Relaxed structures from a DFT study of the reaction SiH3Cl(g) → SiH3* + Cl* (dissociative adsorption; SiH3 goes to the Ge atom and Cl to the Si atom) at the two atoms of one dimer (bare Si and bare Ge) on otherwise H-covered Si(001)-2×1

They can include metastable forms and reference structures, such as a clean host or a free molecule. Learned potentials proposed many of the starting structures, and made any amorphous part.

A slab (ClGeH49Si112), relaxed in r2SCAN+rVV10 with the first 64 atoms held:
163
Lattice="15.3748 0 0 0 15.3748 0 0 0 27.5" pbc="T T F"
H 1.922 0.789 6
H 5.766 0.789 6
H 9.609 0.789 6
H 13.453 0.789 6
H 1.922 3.055 6
H 5.766 3.055 6
H 9.609 3.055 6
H 13.453 3.055 6
H 1.922 4.633 6
H 5.766 4.633 6
H 9.609 4.633 6
H 13.453 4.633 6
H 1.922 6.899 6
H 5.766 6.899 6
H 9.609 6.899 6
H 13.453 6.899 6
H 1.922 8.476 6
H 5.766 8.476 6
H 9.609 8.476 6
H 13.453 8.476 6
H 1.922 10.742 6
H 5.766 10.742 6
H 9.609 10.742 6
H 13.453 10.742 6
H 1.922 12.32 6
H 5.766 12.32 6
H 9.609 12.32 6
H 13.453 12.32 6
H 1.922 14.586 6
H 5.766 14.586 6
H 9.609 14.586 6
H 13.453 14.586 6
Si 1.922 1.922 6.968
Si 5.766 1.922 6.968
Si 9.609 1.922 6.968
Si 13.453 1.922 6.968
Si 1.922 5.766 6.968
Si 5.766 5.766 6.968
Si 9.609 5.766 6.968
Si 13.453 5.766 6.968
Si 1.922 9.609 6.968
Si 5.766 9.609 6.968
Si 9.609 9.609 6.968
Si 13.453 9.609 6.968
Si 1.922 13.453 6.968
Si 5.766 13.453 6.968
Si 9.609 13.453 6.968
Si 13.453 13.453 6.968
Si 0 1.922 8.327
Si 3.844 1.922 8.327
Si 7.687 1.922 8.327
Si 11.531 1.922 8.327
Si 0 5.766 8.327
Si 3.844 5.766 8.327
Si 7.687 5.766 8.327
Si 11.531 5.766 8.327
Si 0 9.609 8.327
Si 3.844 9.609 8.327
Si 7.687 9.609 8.327
Si 11.531 9.609 8.327
Si 0 13.453 8.327
Si 3.844 13.453 8.327
Si 7.687 13.453 8.327
Si 11.531 13.453 8.327
Si 3.879 0 9.686
Si 7.656 0 9.685
Si 11.565 -0.001 9.683
Si 15.344 0 9.682
Si 3.875 3.844 9.685
Si 7.651 3.844 9.685
Si 11.56 3.844 9.685
Si 15.338 3.845 9.685
Si 3.875 7.687 9.684
Si 7.66 7.687 9.685
Si 11.569 7.686 9.683
Si 15.34 7.687 9.684
Si 3.875 11.531 9.684
Si 7.653 11.531 9.683
Si 11.565 11.532 9.681
Si 15.338 11.531 9.684
Si 1.923 0 10.958
Si 9.61 -0.001 10.958
Si 1.92 3.845 10.959
Si 9.603 3.845 10.96
Si 1.921 7.686 10.959
Si 9.615 7.685 10.959
Si 1.92 11.532 10.956
Si 9.608 11.536 10.952
Si 5.769 0 11.13
Si 13.456 -0.001 11.121
Si 5.763 3.843 11.129
Si 13.448 3.847 11.127
Si 5.767 7.684 11.122
Si 13.456 7.687 11.129
Si 5.764 11.532 11.126
Si 13.45 11.528 11.126
Si 1.923 1.922 12.274
Si 9.615 1.921 12.272
Si 1.92 5.765 12.278
Si 9.643 5.768 12.286
Si 1.917 9.611 12.27
Si 9.657 9.612 12.266
Si 1.922 13.453 12.274
Si 9.614 13.452 12.274
Si 5.769 1.923 12.534
Si 13.455 1.92 12.52
Si 5.757 5.769 12.533
Si 13.432 5.765 12.531
Si 5.758 9.603 12.521
Si 13.433 9.61 12.529
Si 5.769 13.451 12.533
Si 13.454 13.453 12.521
Si 7.807 9.634 13.733
Si 0.108 1.921 13.764
Si 3.734 1.923 13.77
Si 7.806 1.921 13.768
Si 11.43 1.921 13.762
Si 7.792 5.735 13.772
Si 0.094 5.761 13.756
Si 3.728 5.767 13.784
Si 11.424 5.83 13.806
Si 11.425 9.543 13.801
Si 0.095 9.614 13.754
Si 3.727 9.609 13.769
Si 7.803 13.448 13.773
Si 0.108 13.453 13.765
Si 3.735 13.453 13.769
Si 11.428 13.45 13.765
Si 8.726 7.689 14.67
Si 0.716 0 14.985
Si 3.124 0.001 14.988
Si 10.825 -0.001 14.982
Si 0.708 3.845 14.984
Si 3.116 3.84 14.993
Si 8.454 3.83 14.994
Si 10.859 3.859 14.968
Si 0.682 7.688 14.97
Si 3.082 7.693 14.98
Si 0.711 11.528 14.983
Si 3.12 11.532 14.986
Si 8.447 11.526 14.981
Si 10.855 11.51 14.968
Si 8.416 15.373 14.989
Ge 11.068 7.689 15.383
H 5.852 8.771 16.226
H 0.181 0 16.379
H 3.659 0 16.382
H 7.881 0 16.384
H 11.358 0 16.377
H 0.172 3.843 16.378
H 3.645 3.832 16.39
H 7.918 3.829 16.386
H 11.372 3.834 16.372
H 0.158 7.691 16.368
H 3.561 7.713 16.393
H 8.056 7.73 16.414
H 0.179 11.527 16.378
H 3.658 11.525 16.381
H 7.892 11.484 16.37
H 11.363 11.533 16.373
Si 6.698 7.932 17.095
Cl 5.908 6.075 17.334
H 6.998 8.548 18.402

A slab (ClGeH49Si112), relaxed in r2SCAN+rVV10 with the first 64 atoms held:
163
Lattice="15.3748 0 0 0 15.3748 0 0 0 27.5" pbc="T T F"
H 1.922 0.789 6
H 5.766 0.789 6
H 9.609 0.789 6
H 13.453 0.789 6
H 1.922 3.055 6
H 5.766 3.055 6
H 9.609 3.055 6
H 13.453 3.055 6
H 1.922 4.633 6
H 5.766 4.633 6
H 9.609 4.633 6
H 13.453 4.633 6
H 1.922 6.899 6
H 5.766 6.899 6
H 9.609 6.899 6
H 13.453 6.899 6
H 1.922 8.476 6
H 5.766 8.476 6
H 9.609 8.476 6
H 13.453 8.476 6
H 1.922 10.742 6
H 5.766 10.742 6
H 9.609 10.742 6
H 13.453 10.742 6
H 1.922 12.32 6
H 5.766 12.32 6
H 9.609 12.32 6
H 13.453 12.32 6
H 1.922 14.586 6
H 5.766 14.586 6
H 9.609 14.586 6
H 13.453 14.586 6
Si 1.922 1.922 6.968
Si 5.766 1.922 6.968
Si 9.609 1.922 6.968
Si 13.453 1.922 6.968
Si 1.922 5.766 6.968
Si 5.766 5.766 6.968
Si 9.609 5.766 6.968
Si 13.453 5.766 6.968
Si 1.922 9.609 6.968
Si 5.766 9.609 6.968
Si 9.609 9.609 6.968
Si 13.453 9.609 6.968
Si 1.922 13.453 6.968
Si 5.766 13.453 6.968
Si 9.609 13.453 6.968
Si 13.453 13.453 6.968
Si 0 1.922 8.327
Si 3.844 1.922 8.327
Si 7.687 1.922 8.327
Si 11.531 1.922 8.327
Si 0 5.766 8.327
Si 3.844 5.766 8.327
Si 7.687 5.766 8.327
Si 11.531 5.766 8.327
Si 0 9.609 8.327
Si 3.844 9.609 8.327
Si 7.687 9.609 8.327
Si 11.531 9.609 8.327
Si 0 13.453 8.327
Si 3.844 13.453 8.327
Si 7.687 13.453 8.327
Si 11.531 13.453 8.327
Si 3.878 0 9.685
Si 7.656 0 9.684
Si 11.565 0 9.684
Si 15.343 0 9.683
Si 3.873 3.843 9.683
Si 7.654 3.843 9.682
Si 11.565 3.844 9.684
Si 15.338 3.845 9.686
Si 3.874 7.687 9.683
Si 7.661 7.687 9.684
Si 11.57 7.687 9.684
Si 15.339 7.687 9.685
Si 3.873 11.531 9.683
Si 7.653 11.532 9.682
Si 11.564 11.531 9.685
Si 15.338 11.53 9.686
Si 1.922 0 10.958
Si 9.61 -0.001 10.958
Si 1.919 3.844 10.958
Si 9.607 3.842 10.955
Si 1.92 7.687 10.958
Si 9.616 7.687 10.959
Si 1.919 11.531 10.958
Si 9.606 11.532 10.956
Si 5.768 -0.001 11.127
Si 13.456 0 11.124
Si 5.764 3.84 11.121
Si 13.45 3.851 11.133
Si 5.768 7.688 11.118
Si 13.455 7.687 11.134
Si 5.764 11.535 11.122
Si 13.45 11.524 11.132
Si 1.922 1.922 12.274
Si 9.614 1.921 12.271
Si 1.919 5.766 12.275
Si 9.65 5.765 12.275
Si 1.919 9.609 12.274
Si 9.647 9.609 12.276
Si 1.922 13.453 12.274
Si 9.613 13.452 12.273
Si 5.767 1.922 12.528
Si 13.454 1.922 12.524
Si 5.758 5.767 12.516
Si 13.435 5.769 12.543
Si 5.758 9.608 12.517
Si 13.436 9.606 12.541
Si 5.768 13.451 12.531
Si 13.454 13.453 12.524
Si 7.796 5.739 13.741
Si 7.794 9.638 13.746
Si 0.109 1.923 13.767
Si 3.735 1.922 13.767
Si 7.801 1.921 13.765
Si 11.426 1.923 13.765
Si 0.104 5.768 13.766
Si 3.734 5.765 13.768
Si 11.417 5.831 13.811
Si 11.418 9.549 13.807
Si 0.104 9.607 13.765
Si 3.733 9.61 13.767
Si 7.802 13.449 13.77
Si 0.109 13.452 13.767
Si 3.735 13.453 13.767
Si 11.426 13.451 13.766
Si 8.676 7.688 14.691
Si 0.718 0 14.986
Si 3.126 0 14.986
Si 8.412 0 14.987
Si 10.82 0 14.982
Si 0.717 3.847 14.985
Si 3.126 3.844 14.987
Si 8.436 3.84 14.98
Si 10.845 3.861 14.97
Si 0.717 7.688 14.987
Si 3.125 7.688 14.985
Si 0.716 11.528 14.985
Si 3.124 11.532 14.986
Si 8.44 11.532 14.989
Si 10.847 11.515 14.973
Ge 11.03 7.694 15.371
H 0.185 0 16.381
H 3.662 0 16.381
H 7.876 0.002 16.381
H 11.352 0.002 16.378
H 0.185 3.844 16.381
H 3.664 3.846 16.381
H 11.352 3.833 16.377
H 7.876 3.856 16.367
H 0.189 7.688 16.383
H 3.662 7.689 16.38
H 0.184 11.531 16.381
H 3.661 11.53 16.38
H 7.888 11.508 16.377
H 11.358 11.538 16.377
Cl 7.417 7.675 16.969
H 9.501 5.729 17.538
Si 8.84 6.821 18.27
H 9.754 7.897 18.687
H 8.014 6.325 19.39

A slab (ClGeH49Si112), relaxed in r2SCAN+rVV10 with the first 64 atoms held:
163
Lattice="15.3748 0 0 0 15.3748 0 0 0 27.5" pbc="T T F"
H 1.922 0.789 6
H 5.766 0.789 6
H 9.609 0.789 6
H 13.453 0.789 6
H 1.922 3.055 6
H 5.766 3.055 6
H 9.609 3.055 6
H 13.453 3.055 6
H 1.922 4.633 6
H 5.766 4.633 6
H 9.609 4.633 6
H 13.453 4.633 6
H 1.922 6.899 6
H 5.766 6.899 6
H 9.609 6.899 6
H 13.453 6.899 6
H 1.922 8.476 6
H 5.766 8.476 6
H 9.609 8.476 6
H 13.453 8.476 6
H 1.922 10.742 6
H 5.766 10.742 6
H 9.609 10.742 6
H 13.453 10.742 6
H 1.922 12.32 6
H 5.766 12.32 6
H 9.609 12.32 6
H 13.453 12.32 6
H 1.922 14.586 6
H 5.766 14.586 6
H 9.609 14.586 6
H 13.453 14.586 6
Si 1.922 1.922 6.968
Si 5.766 1.922 6.968
Si 9.609 1.922 6.968
Si 13.453 1.922 6.968
Si 1.922 5.766 6.968
Si 5.766 5.766 6.968
Si 9.609 5.766 6.968
Si 13.453 5.766 6.968
Si 1.922 9.609 6.968
Si 5.766 9.609 6.968
Si 9.609 9.609 6.968
Si 13.453 9.609 6.968
Si 1.922 13.453 6.968
Si 5.766 13.453 6.968
Si 9.609 13.453 6.968
Si 13.453 13.453 6.968
Si 0 1.922 8.327
Si 3.844 1.922 8.327
Si 7.687 1.922 8.327
Si 11.531 1.922 8.327
Si 0 5.766 8.327
Si 3.844 5.766 8.327
Si 7.687 5.766 8.327
Si 11.531 5.766 8.327
Si 0 9.609 8.327
Si 3.844 9.609 8.327
Si 7.687 9.609 8.327
Si 11.531 9.609 8.327
Si 0 13.453 8.327
Si 3.844 13.453 8.327
Si 7.687 13.453 8.327
Si 11.531 13.453 8.327
Si 3.878 0 9.685
Si 7.656 0 9.684
Si 11.567 0.001 9.682
Si 15.344 0 9.682
Si 3.874 3.843 9.683
Si 7.654 3.843 9.682
Si 11.566 3.843 9.683
Si 15.337 3.845 9.686
Si 3.875 7.688 9.683
Si 7.661 7.688 9.685
Si 11.57 7.688 9.684
Si 15.339 7.687 9.685
Si 3.873 11.531 9.684
Si 7.653 11.531 9.683
Si 11.562 11.529 9.687
Si 15.336 11.53 9.686
Si 1.923 0 10.958
Si 9.612 0.002 10.955
Si 1.919 3.843 10.957
Si 9.609 3.839 10.952
Si 1.921 7.687 10.958
Si 9.616 7.687 10.959
Si 1.919 11.531 10.958
Si 9.603 11.528 10.96
Si 5.768 0.001 11.127
Si 13.457 0.002 11.122
Si 5.765 3.84 11.121
Si 13.45 3.852 11.134
Si 5.768 7.689 11.119
Si 13.455 7.687 11.133
Si 5.763 11.534 11.123
Si 13.448 11.523 11.134
Si 1.923 1.922 12.274
Si 9.615 1.922 12.272
Si 1.919 5.765 12.273
Si 9.655 5.762 12.268
Si 1.917 9.609 12.275
Si 9.646 9.604 12.286
Si 1.923 13.452 12.274
Si 9.617 13.455 12.268
Si 5.77 1.924 12.53
Si 13.454 1.922 12.524
Si 5.761 5.767 12.514
Si 13.432 5.771 12.544
Si 5.758 9.609 12.521
Si 13.431 9.603 12.544
Si 5.768 13.453 12.529
Si 13.455 13.455 12.52
Si 7.801 5.739 13.731
Si 0.109 1.923 13.766
Si 3.736 1.922 13.767
Si 7.803 1.929 13.769
Si 11.427 1.926 13.766
Si 0.103 5.765 13.764
Si 3.735 5.761 13.763
Si 11.415 5.834 13.814
Si 11.417 9.538 13.818
Si 0.101 9.606 13.765
Si 3.731 9.61 13.769
Si 7.788 9.638 13.763
Si 0.108 13.454 13.765
Si 3.736 13.454 13.768
Si 7.805 13.46 13.76
Si 11.43 13.455 13.761
Si 8.696 7.684 14.67
Si 0.718 0.001 14.986
Si 3.126 0.001 14.987
Si 8.415 0.004 14.986
Si 10.823 0.002 14.981
Si 0.717 3.846 14.985
Si 3.125 3.842 14.987
Si 8.441 3.849 14.983
Si 10.848 3.863 14.972
Si 0.712 7.686 14.985
Si 3.119 7.681 14.976
Si 0.709 11.529 14.984
Si 3.117 11.533 14.985
Si 8.455 11.549 14.975
Si 10.859 11.517 14.966
Ge 11.027 7.685 15.399
H 5.774 9.745 16.243
H 0.184 -0.001 16.38
H 3.662 0 16.381
H 11.355 -0.001 16.377
H 0.186 3.844 16.381
H 3.664 3.847 16.38
H 11.356 3.837 16.377
H 7.883 3.877 16.368
H 0.191 7.686 16.385
H 3.655 7.673 16.373
H 0.182 11.532 16.381
H 3.649 11.533 16.383
H 11.359 11.548 16.374
H 7.916 11.554 16.367
H 7.877 15.371 16.38
Cl 7.214 7.363 17.004
Si 6.205 9.123 17.509
H 7.159 9.965 18.252
H 5.066 8.714 18.351
